Relaxed surfaces of Zr3O (P63/mcm)

Miller indices refer to the conventional cell with roughly a = 5.6 Å, c = 5.3 Å. A slab's termination, or an adsorbate's site, needn't be the most stable one. Unless it was free, the lattice is the bulk crystal's, which may come from another functional.

A (21-32) slab (14 O and 42 Zr atoms), relaxed in r2SCAN:
56
Lattice="7.7357 0 0 0.5858 12.4922 0 0 0 25.682" pbc="T T F"
Zr 1.247 0.139 7.725
Zr 3.414 2.458 8.24
O 5.697 2.712 8.206
Zr 5.986 0.546 8.304
Zr 0.192 2.835 8.643
O 6.005 8.709 8.572
Zr 5.55 4.901 8.76
Zr 7.517 7.459 8.958
Zr 2.338 5.286 9.084
Zr 4.313 7.864 9.478
Zr 1.88 10.013 9.583
O 4.053 10.116 9.733
O 3.915 3.858 9.857
Zr 6.334 10.263 9.959
Zr 3.962 12.343 9.978
Zr 0.25 0.32 10.622
Zr 5.482 2.4 10.618
Zr 2.337 2.8 11.109
Zr 7.572 4.874 11.083
O 2.098 5.059 11.309
O 2.395 11.309 11.339
Zr 1.825 7.326 11.513
Zr 4.341 5.28 11.555
Zr 3.945 9.794 11.98
Zr 6.42 7.679 12.125
Zr 0.777 10.253 12.543
Zr 6.065 12.338 12.56
O 0 0 12.841
O 0.293 6.246 12.841
Zr 2.257 0.154 13.122
Zr 7.545 2.239 13.139
Zr 1.901 4.813 13.557
Zr 4.376 2.698 13.702
Zr 3.98 7.212 14.127
Zr 6.496 5.167 14.169
O 5.927 1.184 14.343
O 6.223 7.433 14.373
Zr 0.749 7.619 14.599
Zr 5.984 9.693 14.573
Zr 2.84 10.092 15.064
Zr 8.072 12.173 15.06
Zr 4.359 0.149 15.704
Zr 1.987 2.229 15.723
O 4.406 8.635 15.825
O 4.268 2.376 15.949
Zr 6.441 2.48 16.099
Zr 4.009 4.629 16.204
Zr 5.983 7.206 16.598
Zr 0.805 5.034 16.724
Zr 2.771 7.591 16.922
Zr 8.13 9.657 17.039
O 2.317 3.783 17.11
Zr 4.908 10.034 17.442
Zr 2.335 11.947 17.378
O 2.625 9.78 17.476
Zr 7.075 12.353 17.957

A (10-12) slab (20 O and 60 Zr atoms), relaxed in r2SCAN:
80
Lattice="11.1451 0 0 0 11.3465 0 0 0 26.5914" pbc="T T F"
Zr 8.964 3.597 8.112
Zr 3.372 10.595 8.127
Zr 8.035 0.762 8.31
Zr 2.461 2.107 8.31
Zr 7.837 6.502 8.512
Zr 2.266 7.65 8.5
O 4.257 8.578 8.634
O 9.936 0.047 8.691
O 4.362 2.796 8.714
O 9.846 5.601 8.651
Zr 6.17 3.906 9.005
Zr 0.593 10.266 8.994
Zr 0.679 4.72 9.134
Zr 6.233 9.449 9.119
Zr 5.044 0.997 9.794
Zr 10.623 1.838 9.783
Zr 4.963 6.684 9.848
Zr 10.536 7.481 9.856
Zr 9.01 10.459 10.544
Zr 3.457 3.739 10.586
Zr 8.993 4.861 10.737
Zr 3.39 9.282 10.719
O 5.609 2.878 10.966
O 11.107 5.643 11.017
O 5.515 8.525 11.004
O 0.017 11.31 10.956
Zr 2.115 0.759 11.22
Zr 7.686 2.055 11.248
Zr 2.044 6.524 11.375
Zr 7.61 7.654 11.35
Zr 0.508 9.486 12.147
Zr 0.575 3.82 12.202
Zr 6.119 4.695 12.172
Zr 6.114 10.362 12.166
Zr 10.382 0.935 12.86
Zr 4.821 1.936 12.859
Zr 10.385 6.604 12.922
Zr 4.804 7.536 12.926
O 1.256 0.016 13.252
O 6.813 2.837 13.296
O 1.226 5.657 13.339
O 6.813 8.51 13.296
Zr 8.805 3.738 13.732
Zr 3.244 4.738 13.731
Zr 8.822 9.483 13.666
Zr 3.241 10.415 13.67
Zr 7.507 0.979 14.42
Zr 1.906 1.853 14.389
Zr 7.512 6.658 14.425
Zr 1.974 7.534 14.444
Zr 6.016 9.366 15.241
Zr 0.437 10.496 15.217
Zr 5.94 3.618 15.343
Zr 0.366 4.914 15.371
O 2.519 0.031 15.575
O 8.018 2.796 15.625
O 2.465 5.71 15.635
O 8.111 8.495 15.587
Zr 4.633 0.812 15.855
Zr 10.236 7.738 15.873
Zr 10.17 1.934 16.005
Zr 4.616 6.561 16.047
Zr 3.09 9.539 16.736
Zr 8.664 10.336 16.743
Zr 3.003 3.835 16.809
Zr 8.582 4.676 16.797
Zr 1.803 0.954 17.458
Zr 7.393 7.57 17.472
Zr 7.456 1.767 17.586
Zr 1.888 6.754 17.597
O 3.78 0.072 17.94
O 9.264 2.877 17.877
O 3.69 5.626 17.901
O 9.369 8.442 17.958
Zr 0.215 9.37 18.091
Zr 5.79 10.518 18.08
Zr 0.02 3.566 18.282
Zr 5.592 4.911 18.281
Zr 4.663 2.076 18.479
Zr 10.254 6.425 18.465
